Relaxed crystal structures

NdNi4In (F-43m), relaxed in r2SCAN:
{"group": "F-43m", "cell": {"a": 7.082}, "sites": [["Nd", "4a", 0, 0, 0], ["Ni", "16e", 0.6233, 0.6233, 0.6233], ["In", "4c", 0.25, 0.25, 0.25]]}

PrNi4Cd (F-43m), relaxed in r2SCAN:
{"group": "F-43m", "cell": {"a": 7.092}, "sites": [["Pr", "4a", 0, 0, 0], ["Ni", "16e", 0.6231, 0.6231, 0.6231], ["Cd", "4c", 0.25, 0.25, 0.25]]}

SmNi4In (F-43m), relaxed in r2SCAN:
{"group": "F-43m", "cell": {"a": 7.038}, "sites": [["Sm", "4a", 0, 0, 0], ["Ni", "16e", 0.6235, 0.6235, 0.6235], ["In", "4c", 0.25, 0.25, 0.25]]}
